Relaxed structures from a DFT study of Al(Me-amd)(CH3)2 adsorbed on Ru(0001)

They can include metastable forms and reference structures, such as a clean host or a free molecule. Learned potentials proposed many of the starting structures, and made any amorphous part.

A slab (AlC6H15N2Ru64), relaxed in rev-vdW-DF2 with the first 32 atoms held:
88
Lattice="10.8425 0 0 -5.4212 9.3898 0 0 0 25" pbc="T T F"
Ru 0 1.565 6
Ru 2.711 1.565 6
Ru 5.421 1.565 6
Ru 8.132 1.565 6
Ru -1.355 3.912 6
Ru 1.355 3.912 6
Ru 4.066 3.912 6
Ru 6.777 3.912 6
Ru -2.711 6.26 6
Ru 0 6.26 6
Ru 2.711 6.26 6
Ru 5.421 6.26 6
Ru -4.066 8.607 6
Ru -1.355 8.607 6
Ru 1.355 8.607 6
Ru 4.066 8.607 6
Ru 1.355 0.783 8.138
Ru 4.066 0.783 8.138
Ru 6.777 0.783 8.138
Ru 9.487 0.783 8.138
Ru 0 3.13 8.138
Ru 2.711 3.13 8.138
Ru 5.421 3.13 8.138
Ru 8.132 3.13 8.138
Ru -1.355 5.477 8.138
Ru 1.355 5.477 8.138
Ru 4.066 5.477 8.138
Ru 6.777 5.477 8.138
Ru -2.711 7.825 8.138
Ru 0 7.825 8.138
Ru 2.711 7.825 8.138
Ru 5.421 7.825 8.138
Ru -1.347 3.906 10.25
Ru -2.701 6.267 10.245
Ru 0.008 1.554 10.28
Ru 2.711 1.569 10.27
Ru 5.429 1.569 10.258
Ru 8.145 1.564 10.267
Ru 1.362 3.908 10.276
Ru 4.075 3.909 10.267
Ru 6.787 3.903 10.263
Ru 0 6.252 10.273
Ru 2.712 6.265 10.269
Ru 5.423 6.257 10.265
Ru -4.06 8.605 10.274
Ru -1.353 8.592 10.267
Ru 1.371 8.592 10.269
Ru 4.07 8.602 10.274
Ru 1.352 0.783 12.328
Ru 4.053 0.781 12.345
Ru 6.779 0.794 12.331
Ru 9.508 0.803 12.323
Ru -0.014 3.109 12.325
Ru 2.725 3.123 12.317
Ru 8.148 3.149 12.331
Ru 5.431 3.175 12.322
Ru -1.406 5.437 12.337
Ru 4.103 5.452 12.311
Ru 6.79 5.477 12.328
Ru -2.742 7.797 12.339
Ru 5.456 7.822 12.317
Ru 1.408 5.457 12.394
Ru 2.735 7.797 12.399
Ru -0.01 7.93 12.402
C 0.012 9.384 14.05
H 6.332 0.704 14.234
H 4.516 0.66 14.271
Al -0.272 6.275 14.368
N 2.793 7.553 14.514
N 1.623 5.528 14.601
H 8.752 0.177 14.724
H 0.662 3.675 14.863
H 0.051 8.775 14.969
H 2.419 3.603 15.103
C 2.507 6.437 15.154
C 1.52 4.222 15.285
H 4.582 8.436 15.277
C 3.493 8.613 15.251
C -0.857 6.616 16.226
H -1.778 7.22 16.228
H 3.106 8.726 16.278
H 1.357 4.331 16.369
H 3.568 5.107 16.447
C 3.124 6.112 16.49
H -1.091 5.664 16.73
H 3.917 6.814 16.754
H -0.103 7.139 16.838
H 2.372 6.105 17.296

A slab (AlC6H15N2Ru64), relaxed in rev-vdW-DF2 with the first 32 atoms held:
88
Lattice="10.8425 0 0 -5.4212 9.3898 0 0 0 25" pbc="T T F"
Ru 0 1.565 6
Ru 2.711 1.565 6
Ru 5.421 1.565 6
Ru 8.132 1.565 6
Ru -1.355 3.912 6
Ru 1.355 3.912 6
Ru 4.066 3.912 6
Ru 6.777 3.912 6
Ru -2.711 6.26 6
Ru 0 6.26 6
Ru 2.711 6.26 6
Ru 5.421 6.26 6
Ru -4.066 8.607 6
Ru -1.355 8.607 6
Ru 1.355 8.607 6
Ru 4.066 8.607 6
Ru 1.355 0.783 8.138
Ru 4.066 0.783 8.138
Ru 6.777 0.783 8.138
Ru 9.487 0.783 8.138
Ru 0 3.13 8.138
Ru 2.711 3.13 8.138
Ru 5.421 3.13 8.138
Ru 8.132 3.13 8.138
Ru -1.355 5.477 8.138
Ru 1.355 5.477 8.138
Ru 4.066 5.477 8.138
Ru 6.777 5.477 8.138
Ru -2.711 7.825 8.138
Ru 0 7.825 8.138
Ru 2.711 7.825 8.138
Ru 5.421 7.825 8.138
Ru 4.081 3.917 10.238
Ru -1.354 8.598 10.237
Ru 0.001 1.561 10.271
Ru 2.711 1.562 10.267
Ru 5.428 1.568 10.263
Ru 8.139 1.566 10.265
Ru -1.347 3.918 10.269
Ru 1.35 3.912 10.254
Ru 6.77 3.91 10.266
Ru 0.008 6.25 10.281
Ru -2.692 6.257 10.276
Ru 2.727 6.252 10.264
Ru 5.418 6.253 10.264
Ru -4.062 8.605 10.278
Ru 1.358 8.602 10.279
Ru 4.072 8.603 10.262
Ru 1.341 0.784 12.314
Ru 4.066 0.76 12.339
Ru 9.5 0.808 12.319
Ru 6.807 0.851 12.305
Ru -0.023 3.115 12.329
Ru 2.704 3.098 12.281
Ru 5.45 3.143 12.32
Ru 8.134 3.142 12.331
Ru 6.788 5.468 12.326
Ru -2.75 7.79 12.324
Ru 5.455 7.83 12.313
Ru 1.391 5.417 12.408
Ru -1.368 5.47 12.352
Ru -0.058 7.894 12.425
Ru 2.721 7.867 12.364
Ru 4.049 5.511 12.502
N 2.756 5.208 14.148
H 4.178 0.612 14.196
C -0.622 9 14.25
H 2.264 3.179 14.515
C 3.556 6.33 14.501
Al 0.931 6.846 14.461
N 2.776 7.535 14.489
H -1.301 8.406 14.886
H 0.213 9.364 14.88
C 2.787 4.021 15.019
H 4.233 9.001 15.043
H 7.96 0.106 15.176
H 3.812 3.705 15.255
C 3.224 8.65 15.329
H 5.22 5.283 15.393
H 5.299 7.04 15.533
C 4.616 6.181 15.565
H 2.231 4.223 15.952
H -0.669 5.976 16.286
C 0.298 6.504 16.294
H 3.22 8.374 16.398
H 4.165 6.13 16.575
H 1.008 5.888 16.869
H 0.16 7.443 16.855

A slab (AlC6H15N2Ru64), relaxed in rev-vdW-DF2 with the first 32 atoms held:
88
Lattice="10.8425 0 0 -5.4212 9.3898 0 0 0 25" pbc="T T F"
Ru 0 1.565 6
Ru 2.711 1.565 6
Ru 5.421 1.565 6
Ru 8.132 1.565 6
Ru -1.355 3.912 6
Ru 1.355 3.912 6
Ru 4.066 3.912 6
Ru 6.777 3.912 6
Ru -2.711 6.26 6
Ru 0 6.26 6
Ru 2.711 6.26 6
Ru 5.421 6.26 6
Ru -4.066 8.607 6
Ru -1.355 8.607 6
Ru 1.355 8.607 6
Ru 4.066 8.607 6
Ru 1.355 0.783 8.138
Ru 4.066 0.783 8.138
Ru 6.777 0.783 8.138
Ru 9.487 0.783 8.138
Ru 0 3.13 8.138
Ru 2.711 3.13 8.138
Ru 5.421 3.13 8.138
Ru 8.132 3.13 8.138
Ru -1.355 5.477 8.138
Ru 1.355 5.477 8.138
Ru 4.066 5.477 8.138
Ru 6.777 5.477 8.138
Ru -2.711 7.825 8.138
Ru 0 7.825 8.138
Ru 2.711 7.825 8.138
Ru 5.421 7.825 8.138
Ru 0.018 1.563 10.241
Ru 6.773 3.908 10.239
Ru 2.708 1.558 10.265
Ru 5.43 1.558 10.276
Ru 8.135 1.556 10.271
Ru -1.341 3.906 10.263
Ru 1.358 3.896 10.265
Ru 4.079 3.917 10.279
Ru -2.71 6.253 10.28
Ru 0.011 6.253 10.267
Ru 2.727 6.251 10.271
Ru 5.423 6.261 10.279
Ru -4.058 8.612 10.262
Ru -1.349 8.603 10.261
Ru 1.361 8.598 10.272
Ru 4.071 8.594 10.251
Ru 4.09 0.806 12.312
Ru 6.773 0.761 12.318
Ru 9.464 0.786 12.283
Ru 0.025 3.147 12.321
Ru 2.711 3.137 12.329
Ru 5.379 3.097 12.326
Ru 8.118 3.135 12.338
Ru -1.281 5.466 12.305
Ru 1.367 5.469 12.334
Ru 4.059 5.467 12.349
Ru 0.031 7.819 12.317
Ru 2.691 7.803 12.328
Ru 6.806 5.383 12.428
Ru -2.665 7.806 12.364
Ru 5.392 7.877 12.409
Ru 1.379 0.741 12.497
N -4.95 9.165 14.15
H 8.052 3.318 14.196
C 7.493 4.354 14.254
H 9.312 0.366 14.515
Al 6.401 6.769 14.465
N -2.922 8.022 14.487
C -3.577 9.3 14.5
H 6.643 4.062 14.893
H -2.615 4.897 14.88
C 10.302 0.394 15.022
H -0.924 8.555 15.038
H -1.338 6.839 15.173
H -0.301 1.438 15.262
C -1.73 7.854 15.325
H 1.768 1.874 15.392
H 3.33 1.066 15.528
C 2.245 0.902 15.563
H 4.774 9.198 15.952
H 4.827 5.868 16.298
C 5.79 6.403 16.301
H -1.97 7.99 16.395
H 1.978 0.537 16.573
H 6.516 5.783 16.851
H 5.655 7.33 16.882

A slab (AlC6H15N2Ru64), relaxed in rev-vdW-DF2 with the first 32 atoms held:
88
Lattice="10.8425 0 0 -5.4212 9.3898 0 0 0 25" pbc="T T F"
Ru 0 1.565 6
Ru 2.711 1.565 6
Ru 5.421 1.565 6
Ru 8.132 1.565 6
Ru -1.355 3.912 6
Ru 1.355 3.912 6
Ru 4.066 3.912 6
Ru 6.777 3.912 6
Ru -2.711 6.26 6
Ru 0 6.26 6
Ru 2.711 6.26 6
Ru 5.421 6.26 6
Ru -4.066 8.607 6
Ru -1.355 8.607 6
Ru 1.355 8.607 6
Ru 4.066 8.607 6
Ru 1.355 0.783 8.138
Ru 4.066 0.783 8.138
Ru 6.777 0.783 8.138
Ru 9.487 0.783 8.138
Ru 0 3.13 8.138
Ru 2.711 3.13 8.138
Ru 5.421 3.13 8.138
Ru 8.132 3.13 8.138
Ru -1.355 5.477 8.138
Ru 1.355 5.477 8.138
Ru 4.066 5.477 8.138
Ru 6.777 5.477 8.138
Ru -2.711 7.825 8.138
Ru 0 7.825 8.138
Ru 2.711 7.825 8.138
Ru 5.421 7.825 8.138
Ru 5.436 1.564 10.231
Ru 0.007 1.559 10.257
Ru 2.718 1.558 10.267
Ru 8.141 1.557 10.279
Ru -1.348 3.91 10.282
Ru 1.362 3.908 10.266
Ru 4.069 3.907 10.267
Ru 6.782 3.912 10.271
Ru -2.707 6.256 10.265
Ru 0.007 6.263 10.269
Ru 2.711 6.257 10.259
Ru 5.426 6.258 10.265
Ru -4.059 8.605 10.283
Ru -1.349 8.608 10.268
Ru 1.355 8.603 10.271
Ru 4.074 8.599 10.273
Ru 4.095 0.834 12.312
Ru 6.768 0.796 12.32
Ru 9.463 0.79 12.321
Ru 2.724 3.149 12.334
Ru 5.418 3.126 12.328
Ru 8.13 3.122 12.332
Ru -0.004 3.156 12.321
Ru -1.352 5.43 12.317
Ru 1.365 5.448 12.321
Ru 6.767 5.445 12.321
Ru 4.056 5.475 12.331
Ru 2.732 7.825 12.32
Ru 5.385 7.787 12.318
Ru 1.321 0.799 12.435
Ru -2.699 7.786 12.388
Ru -0.021 7.822 12.404
Al 2.871 0.333 14.441
H -0.337 0.595 14.521
N -0.222 7.619 14.513
C 0.723 0.896 14.635
N -2.56 7.68 14.593
H 6.191 7.517 14.767
H 1.771 8.197 14.766
H 0.744 1.935 14.998
H 7.049 6.007 15.105
C -1.336 7.309 15.141
C -3.751 7.102 15.245
H 1.45 6.516 15.254
C 1.038 7.541 15.262
H 1.025 0.261 15.502
H 4.682 0.864 16.198
C 3.591 1.014 16.151
H 3.412 2.099 16.217
H -3.792 7.335 16.324
H 0.919 7.891 16.3
H -2.013 5.732 16.415
C -1.332 6.593 16.464
H -0.338 6.218 16.718
H 3.137 0.544 17.041
H -1.684 7.249 17.277

A slab (AlC6H15N2Ru64), relaxed in rev-vdW-DF2 with the first 32 atoms held:
88
Lattice="10.8425 0 0 -5.4212 9.3898 0 0 0 25" pbc="T T F"
Ru 0 1.565 6
Ru 2.711 1.565 6
Ru 5.421 1.565 6
Ru 8.132 1.565 6
Ru -1.355 3.912 6
Ru 1.355 3.912 6
Ru 4.066 3.912 6
Ru 6.777 3.912 6
Ru -2.711 6.26 6
Ru 0 6.26 6
Ru 2.711 6.26 6
Ru 5.421 6.26 6
Ru -4.066 8.607 6
Ru -1.355 8.607 6
Ru 1.355 8.607 6
Ru 4.066 8.607 6
Ru 1.355 0.783 8.138
Ru 4.066 0.783 8.138
Ru 6.777 0.783 8.138
Ru 9.487 0.783 8.138
Ru 0 3.13 8.138
Ru 2.711 3.13 8.138
Ru 5.421 3.13 8.138
Ru 8.132 3.13 8.138
Ru -1.355 5.477 8.138
Ru 1.355 5.477 8.138
Ru 4.066 5.477 8.138
Ru 6.777 5.477 8.138
Ru -2.711 7.825 8.138
Ru 0 7.825 8.138
Ru 2.711 7.825 8.138
Ru 5.421 7.825 8.138
Ru -2.711 6.251 10.248
Ru 0.009 1.561 10.273
Ru 2.715 1.563 10.264
Ru 5.433 1.562 10.271
Ru 8.138 1.563 10.266
Ru -1.342 3.907 10.273
Ru 1.356 3.91 10.27
Ru 4.07 3.907 10.274
Ru 6.78 3.904 10.272
Ru 0.009 6.254 10.26
Ru 2.709 6.254 10.266
Ru 5.436 6.26 10.262
Ru -4.055 8.598 10.279
Ru -1.35 8.606 10.253
Ru 1.355 8.603 10.271
Ru 4.077 8.606 10.26
Ru 4.094 0.77 12.316
Ru 6.779 0.789 12.326
Ru 9.454 0.799 12.308
Ru 5.427 3.127 12.332
Ru 8.103 3.131 12.312
Ru 2.736 3.163 12.313
Ru 4.071 5.428 12.311
Ru -1.36 5.508 12.321
Ru 1.345 5.473 12.327
Ru 6.781 5.47 12.327
Ru -2.651 7.788 12.34
Ru -0.023 7.817 12.33
Ru 1.383 0.828 12.396
Ru -0.001 3.104 12.411
Ru 2.715 7.829 12.353
Ru 5.334 7.796 12.433
H 2.973 7.765 14.235
C 4.14 7.837 14.274
Al -4.003 8.374 14.392
N -0.158 2.738 14.519
N 1.434 0.997 14.574
H 3.531 0.687 14.81
H -1.071 4.599 14.814
H 4.365 6.955 14.897
H 4.242 8.743 14.903
H 3.017 2.388 15.002
H 8.692 3.208 15.065
C 2.738 1.341 15.218
C 0.445 1.797 15.187
C -1.125 3.583 15.233
H 7.09 6.46 16.049
C -3.867 7.548 16.183
H 2.702 1.19 16.312
H -0.928 3.638 16.313
C 0.157 1.525 16.647
H -2.98 7.906 16.731
H 9.92 1.37 16.8
H 6.092 7.713 16.82
H 0.685 0.624 16.976
H 0.461 2.363 17.293

A slab (AlC6H15N2Ru64), relaxed in rev-vdW-DF2 with the first 32 atoms held:
88
Lattice="10.8425 0 0 -5.4212 9.3898 0 0 0 25" pbc="T T F"
Ru 0 1.565 6
Ru 2.711 1.565 6
Ru 5.421 1.565 6
Ru 8.132 1.565 6
Ru -1.355 3.912 6
Ru 1.355 3.912 6
Ru 4.066 3.912 6
Ru 6.777 3.912 6
Ru -2.711 6.26 6
Ru 0 6.26 6
Ru 2.711 6.26 6
Ru 5.421 6.26 6
Ru -4.066 8.607 6
Ru -1.355 8.607 6
Ru 1.355 8.607 6
Ru 4.066 8.607 6
Ru 1.355 0.783 8.138
Ru 4.066 0.783 8.138
Ru 6.777 0.783 8.138
Ru 9.487 0.783 8.138
Ru 0 3.13 8.138
Ru 2.711 3.13 8.138
Ru 5.421 3.13 8.138
Ru 8.132 3.13 8.138
Ru -1.355 5.477 8.138
Ru 1.355 5.477 8.138
Ru 4.066 5.477 8.138
Ru 6.777 5.477 8.138
Ru -2.711 7.825 8.138
Ru 0 7.825 8.138
Ru 2.711 7.825 8.138
Ru 5.421 7.825 8.138
Ru 0.009 6.261 10.233
Ru 5.437 6.262 10.244
Ru 0.012 1.567 10.273
Ru 2.721 1.561 10.267
Ru 5.427 1.557 10.271
Ru 8.137 1.569 10.279
Ru -1.362 3.907 10.277
Ru 1.361 3.903 10.259
Ru 4.072 3.906 10.254
Ru 6.793 3.913 10.263
Ru -2.693 6.248 10.281
Ru 2.711 6.262 10.264
Ru -4.071 8.599 10.264
Ru -1.335 8.6 10.269
Ru 1.355 8.604 10.283
Ru 4.068 8.604 10.271
Ru 1.35 0.8 12.316
Ru 4.073 0.813 12.318
Ru 6.791 0.796 12.334
Ru 9.492 0.79 12.33
Ru 0.006 3.11 12.329
Ru 2.704 3.105 12.317
Ru 5.42 3.079 12.31
Ru 8.141 3.129 12.344
Ru 1.386 5.442 12.293
Ru 4.085 5.497 12.338
Ru 2.73 7.843 12.317
Ru 5.394 7.872 12.314
Ru 6.682 5.44 12.431
Ru -1.271 5.456 12.416
Ru -2.724 7.863 12.359
Ru -0.002 7.836 12.502
N -0.388 6.581 14.14
H 4.279 5.443 14.199
C 5.455 5.445 14.256
Al -2.742 5.828 14.444
H 1.136 5.141 14.482
N -2.389 7.763 14.486
C -0.955 7.829 14.505
H 5.616 4.532 14.855
H 5.577 6.322 14.922
H 2.484 0.368 15.032
C 0.664 6.01 14.995
H 1.447 6.739 15.239
H -4.205 8.531 15.18
C -3.13 8.709 15.325
H 0.784 8.743 15.4
H 4.725 0.303 15.539
C -0.297 8.671 15.57
H 0.218 5.609 15.924
H 7.821 4.036 16.273
C -2.781 5.111 16.278
H -2.884 8.576 16.393
H -0.481 8.253 16.578
H -1.812 5.228 16.79
H 7.305 5.621 16.897
